Relaxed structures from a DFT study of the L12 Al3Sc(111) / 7 atomic planes of Ta-terminated rock-salt TaN(111) / L12 Al3Sc(111) junction

They can include metastable forms and reference structures, such as a clean host or a free molecule. Learned potentials proposed many of the starting structures, and made any amorphous part.

The stack (120 Al, 39 N, 40 Sc and 52 Ta atoms), relaxed in r2SCAN under constraints:
251
Lattice="11.4422 0 0 -5.7211 9.9092 0 0 0 45" pbc="T T F"
Al 1.43 0.826 6.5
Al 4.291 0.826 6.5
Al 7.151 0.826 6.5
Al 10.012 0.826 6.5
Sc 0 3.303 6.5
Al 2.861 3.303 6.5
Sc 5.721 3.303 6.5
Al 8.582 3.303 6.5
Al -1.43 5.78 6.5
Al 1.43 5.78 6.5
Al 4.291 5.78 6.5
Al 7.151 5.78 6.5
Sc -2.861 8.258 6.5
Al 0 8.258 6.5
Sc 2.861 8.258 6.5
Al 5.721 8.258 6.5
Al 0 1.652 8.868
Sc 2.861 1.652 8.868
Al 5.721 1.652 8.868
Sc 8.582 1.652 8.868
Al -1.43 4.129 8.868
Al 1.43 4.129 8.868
Al 4.291 4.129 8.868
Al 7.151 4.129 8.868
Al -2.861 6.606 8.868
Sc 0 6.606 8.868
Al 2.861 6.606 8.868
Sc 5.721 6.606 8.868
Al -4.291 9.083 8.868
Al -1.43 9.083 8.868
Al 1.43 9.083 8.868
Al 4.291 9.083 8.868
Al 1.45 2.471 11.218
Al 4.301 2.481 11.246
Al 9.996 2.463 11.218
Al 0.001 4.976 11.218
Al 2.858 9.897 11.249
Al 7.146 2.475 11.258
Sc 8.581 4.945 11.279
Sc 2.864 4.969 11.256
Al 5.724 4.96 11.264
Al -1.43 7.429 11.274
Al 1.434 7.442 11.252
Al 4.298 7.433 11.264
Al 7.152 7.424 11.265
Sc -5.713 9.903 11.257
Al -2.851 9.892 11.251
Sc -0.003 9.907 11.291
Sc -0.018 3.307 13.495
Al 1.464 0.827 13.596
Al 7.147 0.813 13.638
Al 10.039 0.807 13.575
Al 2.859 3.34 13.57
Al -1.467 5.758 13.629
Al 1.405 5.81 13.596
Al 7.155 5.764 13.643
Al 5.738 8.276 13.64
Al 4.285 0.846 13.652
Sc 5.703 3.321 13.686
Al 8.57 3.295 13.661
Al 4.271 5.791 13.656
Sc -2.859 8.235 13.709
Al -0.011 8.248 13.687
Sc 2.876 8.268 13.699
Al 1.338 4.144 15.728
Al 0.097 1.659 15.765
Sc 8.637 1.465 15.911
Sc 2.923 1.823 15.943
Sc -0.125 6.543 15.982
Sc 5.762 6.65 15.981
Al 5.773 1.698 16.094
Al -1.38 3.865 16.058
Al -1.42 9.17 16.12
Al 7.104 3.991 16.192
Al 4.13 4.335 16.195
Al -2.867 6.332 16.2
Al 2.739 6.657 16.198
Al 1.41 8.989 16.174
Al 4.528 9.147 16.205
Al -4.115 9.16 16.214
Ta 5.75 0.161 18.323
Ta 1.882 3.921 18.34
Ta -0.601 1.73 18.353
Ta 2.581 0.697 18.537
Ta 7.859 2.53 18.47
Ta 4.789 3.069 18.474
Ta -1.275 4.892 18.549
Ta 7.067 5.515 18.482
Ta 4.057 6.205 18.544
Ta 1.061 7.095 18.537
Ta -2.2 7.775 18.465
Ta 6.081 8.443 18.531
Ta 3.064 9.386 18.489
N 0.703 0.487 19.563
N 0.186 3.373 19.578
N 5.331 4.803 19.614
N 9.212 1.178 19.745
N 6.246 1.861 19.731
N 2.988 2.696 19.721
N 8.266 4.253 19.723
N 2.294 5.592 19.699
N -0.767 6.73 19.663
N -3.946 7.285 19.729
N 1.284 8.956 19.748
N -1.632 9.441 19.741
N 4.377 8.105 19.767
Ta 4.385 1.393 20.698
Ta -1.683 3.061 20.67
Ta 0.422 5.222 20.714
Ta -2.517 6.027 20.832
Ta 2.592 7.514 20.766
Ta 5.686 6.631 20.878
Ta -3.574 9.172 20.877
Ta 1.302 2.025 21.005
Ta 6.523 3.69 21.045
Ta 3.676 4.459 21.037
Ta 4.926 9.873 21.04
Ta 7.516 0.688 21.13
Ta -0.307 8.273 21.098
N -0.578 1.899 22.133
N 8.091 2.618 22.088
N 1.753 3.981 22.087
N 7.193 5.557 22.144
N 1.086 6.805 22.148
N -2.323 7.825 22.137
N 5.592 0.238 22.182
N 2.811 0.865 22.214
N 4.757 2.929 22.192
N -1.262 4.726 22.156
N 3.938 6.369 22.186
N 6.188 8.368 22.153
N 3.177 9.155 22.21
Ta 0.818 0.443 23.208
Ta 5.296 4.851 23.21
Ta 9.176 1.175 23.336
Ta -0.773 6.651 23.265
Ta 1.282 8.759 23.279
Ta 6.305 1.924 23.359
Ta 3.014 2.642 23.484
Ta 0.12 3.46 23.517
Ta 8.317 4.171 23.534
Ta 2.327 5.644 23.53
Ta -1.704 9.45 23.548
Ta -3.933 7.27 23.592
Ta 4.489 8.038 23.584
N 10.618 0.027 24.627
N 7.484 0.546 24.63
N 4.445 1.379 24.642
N -1.681 3.008 24.646
N 0.415 5.375 24.591
N -2.47 5.95 24.557
N 5.708 6.558 24.581
N 2.669 7.52 24.638
N -3.588 9.172 24.579
N 1.197 1.975 24.669
N 6.469 3.692 24.66
N 3.77 4.362 24.655
N -0.247 8.131 24.72
Ta 1.812 3.912 25.557
Ta 5.776 0.049 25.818
Ta 7.927 2.447 25.768
Ta 7.166 5.451 25.825
Ta -2.193 7.805 25.775
Ta 6.169 8.421 25.8
Ta 3.162 9.324 25.826
Ta 2.555 0.898 25.938
Ta -1.214 4.799 25.948
Ta 4.05 6.115 25.914
Ta -0.53 1.715 26.003
Ta 4.845 3.023 26.011
Ta 1.086 6.963 26.014
Al 8.964 1.323 28.081
Al 6.21 1.54 28.094
Al -2.531 6.361 28.115
Al 6.069 6.492 28.123
Al -3.838 8.878 28.108
Al 1.675 8.939 28.098
Al 0.601 1.343 28.347
Sc 1.817 3.951 28.33
Al 3.487 1.635 28.358
Al -1.022 3.638 28.362
Sc 7.57 3.952 28.363
Al 4.679 4.198 28.353
Al 0.179 6.304 28.387
Al 2.986 6.547 28.359
Sc -1.087 8.913 28.372
Sc 4.661 8.867 28.367
Sc 7.531 0.646 30.624
Sc 1.849 0.621 30.699
Al 10.401 0.625 30.683
Al 4.689 0.666 30.674
Al 0.408 3.098 30.69
Al 6.11 3.139 30.684
Al 8.972 3.092 30.678
Al 3.243 3.157 30.692
Sc -1.092 5.572 30.709
Al 1.775 5.581 30.695
Sc 4.671 5.643 30.701
Al 7.528 5.614 30.673
Al -2.499 8.062 30.673
Al 0.355 8.076 30.689
Al 3.205 8.079 30.676
Al 6.115 8.07 30.675
Sc -1.05 2.286 33.038
Sc 4.675 2.301 33.038
Sc -3.913 7.249 33.029
Sc 1.799 7.251 33.039
Al 1.814 2.288 33.07
Al 7.527 2.286 33.064
Al -2.492 4.763 33.063
Al 0.372 4.771 33.071
Al 3.242 4.779 33.073
Al 6.103 4.771 33.067
Al -1.054 7.252 33.07
Al 4.666 7.261 33.06
Al -5.345 9.723 33.068
Al -2.47 9.723 33.06
Al 0.384 9.728 33.065
Al 3.234 9.732 33.062
Al 0.376 1.468 35.44
Al 3.236 1.468 35.44
Al 6.097 1.468 35.44
Al 8.957 1.468 35.44
Al -1.055 3.945 35.44
Sc 1.806 3.945 35.44
Al 4.667 3.945 35.44
Sc 7.527 3.945 35.44
Al -2.485 6.423 35.44
Al 0.376 6.423 35.44
Al 3.236 6.423 35.44
Al 6.097 6.423 35.44
Al -3.915 8.9 35.44
Sc -1.055 8.9 35.44
Al 1.806 8.9 35.44
Sc 4.667 8.9 35.44
Sc 1.806 0.642 37.809
Al 4.667 0.642 37.809
Sc 7.527 0.642 37.809
Al 10.388 0.642 37.809
Al 0.376 3.119 37.809
Al 3.236 3.119 37.809
Al 6.097 3.119 37.809
Al 8.957 3.119 37.809
Sc -1.055 5.597 37.809
Al 1.806 5.597 37.809
Sc 4.667 5.597 37.809
Al 7.527 5.597 37.809
Al -2.485 8.074 37.809
Al 0.376 8.074 37.809
Al 3.236 8.074 37.809
Al 6.097 8.074 37.809

One of the parted halves (60 Al, 39 N, 20 Sc and 52 Ta atoms), relaxed in r2SCAN with the first 32 atoms held:
171
Lattice="11.4422 0 0 -5.7211 9.9092 0 0 0 45" pbc="T T F"
Al 1.43 0.826 6.5
Al 4.291 0.826 6.5
Al 7.151 0.826 6.5
Al 10.012 0.826 6.5
Sc 0 3.303 6.5
Al 2.861 3.303 6.5
Sc 5.721 3.303 6.5
Al 8.582 3.303 6.5
Al -1.43 5.78 6.5
Al 1.43 5.78 6.5
Al 4.291 5.78 6.5
Al 7.151 5.78 6.5
Sc -2.861 8.258 6.5
Al 0 8.258 6.5
Sc 2.861 8.258 6.5
Al 5.721 8.258 6.5
Al 0 1.652 8.868
Sc 2.861 1.652 8.868
Al 5.721 1.652 8.868
Sc 8.582 1.652 8.868
Al -1.43 4.129 8.868
Al 1.43 4.129 8.868
Al 4.291 4.129 8.868
Al 7.151 4.129 8.868
Al -2.861 6.606 8.868
Sc 0 6.606 8.868
Al 2.861 6.606 8.868
Sc 5.721 6.606 8.868
Al -4.291 9.083 8.868
Al -1.43 9.083 8.868
Al 1.43 9.083 8.868
Al 4.291 9.083 8.868
Al 2.862 0.016 11.227
Al 8.576 0.003 11.24
Sc 11.436 0.003 11.239
Al 1.423 2.495 11.231
Al -4.284 7.429 11.211
Al -1.406 7.424 11.238
Al 4.281 7.434 11.233
Al -1.428 2.482 11.254
Al 4.29 2.485 11.266
Al 7.15 2.478 11.261
Al 5.728 4.949 11.267
Sc -2.842 4.958 11.275
Al 0.006 4.96 11.273
Sc 2.863 4.96 11.289
Al 1.423 7.424 11.263
Sc -0.006 9.904 11.276
Al 1.423 0.839 13.542
Al 5.728 8.232 13.541
Sc -2.817 8.262 13.545
Al 7.128 0.81 13.592
Al 10.007 0.809 13.607
Al 2.847 3.296 13.621
Al 8.583 3.319 13.64
Al 7.187 5.783 13.583
Al 4.292 0.84 13.659
Sc -0.008 3.295 13.701
Sc 5.738 3.302 13.7
Al -1.431 5.785 13.697
Al 1.438 5.758 13.69
Al 4.308 5.769 13.661
Sc 2.845 8.238 13.651
Al 0.021 8.283 13.672
Al -4.339 9.146 15.656
Sc 8.452 1.589 15.904
Sc 2.677 1.717 15.946
Sc 5.887 6.605 15.908
Al 4.364 8.996 15.885
Al 4.277 4.152 16.034
Sc 0.06 6.663 16.007
Al 7.34 4.217 16.066
Al -2.766 6.915 16.095
Al -1.513 9.254 16.149
Al -0.215 1.526 16.166
Al 5.612 1.646 16.168
Al 1.214 4.045 16.237
Al -1.463 4.146 16.208
Al 2.99 6.551 16.228
Al 1.621 8.977 16.234
Ta 5.915 3.58 18.297
Ta -4.216 8.912 18.301
Ta 9.816 0.004 18.395
Ta 2.869 4.345 18.37
Ta 7.934 5.818 18.387
Ta 6.808 0.555 18.468
Ta 3.86 1.176 18.504
Ta 8.995 2.865 18.464
Ta -1.154 8.011 18.529
Ta 0.769 2.091 18.621
Ta -0.217 5.037 18.562
Ta 4.858 6.63 18.567
Ta 1.832 7.383 18.611
N 3.719 8.104 19.538
N 0.191 0.099 19.634
N 2.631 2.607 19.616
N -1.724 6.266 19.555
N 6.782 7.236 19.636
N 5.52 1.944 19.683
N 7.623 3.985 19.732
N 4.554 4.698 19.711
N 1.548 5.501 19.718
N 0.635 8.708 19.744
N -2.532 9.267 19.686
N 8.447 1.058 19.777
N -0.812 3.377 19.791
Ta 10.354 1.494 20.738
Ta 6.315 5.38 20.723
Ta 5.009 0.052 20.793
Ta 1.938 0.796 20.754
Ta 1.107 3.682 20.827
Ta 3.286 6.179 20.807
Ta 0.083 6.807 20.819
Ta -2.105 4.745 20.984
Ta -2.882 7.46 20.989
Ta 5.366 8.302 20.978
Ta 2.484 9.058 20.991
Ta 7.051 2.218 21.089
Ta 4.11 2.949 21.085
N -4.18 8.928 22.048
N 8.954 2.799 22.145
N 5.873 3.746 22.127
N 2.787 4.431 22.103
N -0.22 4.978 22.148
N -1.088 8.194 22.115
N 6.791 0.317 22.209
N 3.63 0.976 22.168
N 0.588 1.96 22.175
N 7.819 5.691 22.245
N 4.924 6.378 22.195
N 1.818 7.245 22.165
N 4.208 9.852 22.155
Ta 5.441 1.755 23.238
Ta -1.778 6.34 23.247
Ta 3.698 7.933 23.204
Ta 2.532 2.505 23.271
Ta 6.617 7.161 23.349
Ta 0.265 0.043 23.546
Ta 8.524 1.06 23.541
Ta -0.802 3.268 23.559
Ta 7.524 3.943 23.588
Ta 4.474 4.708 23.583
Ta 1.475 5.511 23.563
Ta 0.582 8.513 23.58
Ta -2.475 9.215 23.567
N 4.993 0.085 24.604
N 1.986 0.825 24.576
N 10.434 1.387 24.58
N 1.093 3.572 24.583
N -2.123 4.661 24.59
N 6.279 5.409 24.638
N 3.308 6.228 24.596
N -0.049 6.67 24.605
N 2.403 9.072 24.623
N 6.989 2.049 24.724
N 4.117 2.755 24.709
N -3.086 7.357 24.678
N 5.258 8.175 24.703
Ta 8.9 2.713 25.693
Ta 2.754 4.252 25.719
Ta -1.2 8.044 25.725
Ta -4.268 8.782 25.726
Ta 0.553 1.932 25.83
Ta 5.805 3.435 25.769
Ta -0.284 4.925 25.765
Ta 1.843 7.206 25.752
Ta 4.099 9.577 25.757
Ta 6.714 0.29 25.857
Ta 3.588 1.068 25.905
Ta 8.048 5.663 25.902
Ta 4.991 6.435 25.918

One of the parted halves (60 Al and 20 Sc atoms), relaxed in r2SCAN with the first 32 atoms held:
80
Lattice="11.4422 0 0 -5.7211 9.9092 0 0 0 45" pbc="T T F"
Al 0.735 0.926 35.444
Al 3.596 0.926 35.444
Al 6.457 0.926 35.444
Al 9.317 0.926 35.444
Sc -0.695 3.404 35.444
Al 2.166 3.404 35.444
Sc 5.026 3.404 35.444
Al 7.887 3.404 35.444
Al -2.125 5.881 35.444
Al 0.735 5.881 35.444
Al 3.596 5.881 35.444
Al 6.457 5.881 35.444
Sc -3.555 8.358 35.444
Al -0.695 8.358 35.444
Sc 2.166 8.358 35.444
Al 5.026 8.358 35.444
Al 2.166 0.1 37.813
Sc 5.026 0.1 37.813
Al 7.887 0.1 37.813
Sc 10.747 0.1 37.813
Al 0.735 2.578 37.813
Al 3.596 2.578 37.813
Al 6.457 2.578 37.813
Al 9.317 2.578 37.813
Al -0.695 5.055 37.813
Sc 2.166 5.055 37.813
Al 5.026 5.055 37.813
Sc 7.887 5.055 37.813
Al -2.125 7.532 37.813
Al 0.735 7.532 37.813
Al 3.596 7.532 37.813
Al 6.457 7.532 37.813
Al 0.76 0.937 28.193
Al 3.578 0.941 28.198
Al 6.48 0.938 28.193
Al 9.299 0.941 28.198
Al 2.171 3.379 28.195
Al 7.892 3.379 28.196
Al -2.101 5.892 28.194
Al 0.717 5.896 28.199
Al 3.62 5.893 28.193
Al 6.438 5.896 28.197
Al -0.689 8.334 28.195
Al 5.031 8.335 28.197
Sc -0.691 3.404 28.362
Sc 5.03 3.405 28.362
Sc -3.551 8.359 28.362
Sc 2.169 8.359 28.362
Al 2.168 0.125 30.652
Sc 5.027 0.101 30.72
Al 7.889 0.125 30.652
Sc 10.748 0.101 30.72
Al 0.757 2.567 30.654
Al 3.577 2.567 30.652
Al 6.478 2.567 30.654
Al 9.298 2.567 30.652
Al -0.693 5.08 30.652
Sc 2.167 5.056 30.72
Al 5.028 5.08 30.652
Sc 7.888 5.056 30.72
Al -2.104 7.521 30.654
Al 0.717 7.522 30.652
Al 3.617 7.521 30.654
Al 6.438 7.522 30.652
Sc 2.167 1.752 33.05
Sc 7.888 1.752 33.05
Sc -0.694 6.707 33.05
Sc 5.027 6.707 33.05
Al -0.694 1.757 33.066
Al 5.027 1.757 33.066
Al -2.12 4.228 33.066
Al 0.732 4.227 33.066
Al 3.601 4.227 33.066
Al 6.453 4.227 33.066
Al -3.554 6.712 33.066
Al 2.167 6.711 33.066
Al -4.981 9.182 33.066
Al -2.129 9.182 33.066
Al 0.74 9.182 33.066
Al 3.593 9.182 33.066
